Relaxed structures from a DFT study of gaseous AlMeI; name: iodo(methyl)aluminium

They can include metastable forms and fragments. An ion may have rearranged or come apart. Learned potentials proposed many of the starting structures.

The neutral form of AlMeI (1 Al, 1 C, 3 H and 1 I atoms, doublet), relaxed in ωB97X-D3(BJ):
6
pbc="F F F"
Al -0.989 -0.947 0.112
C 0.045 0.718 0.214
H 0.303 1.038 -0.801
H -0.485 1.529 0.716
H 0.981 0.522 0.748
I 0.145 -2.859 -0.99

The cation of AlMeI (1 Al, 1 C, 3 H and 1 I atoms, charge +1, singlet), relaxed in ωB97X-D3(BJ):
6
pbc="F F F"
Al -0.157 -1.018 -0.268
C 0.121 0.802 0.214
H 0.289 1.404 -0.683
H -0.758 1.184 0.741
H 0.993 0.885 0.868
I -0.489 -3.256 -0.873

The anion of AlMeI (1 Al, 1 C, 3 H and 1 I atoms, charge -1, singlet), relaxed in ωB97X-D3(BJ):
6
pbc="F F F"
Al -1.281 -0.897 0.295
C 0.027 0.654 0.202
H 0.299 0.875 -0.84
H -0.387 1.567 0.652
H 0.96 0.405 0.726
I 0.381 -2.604 -1.034
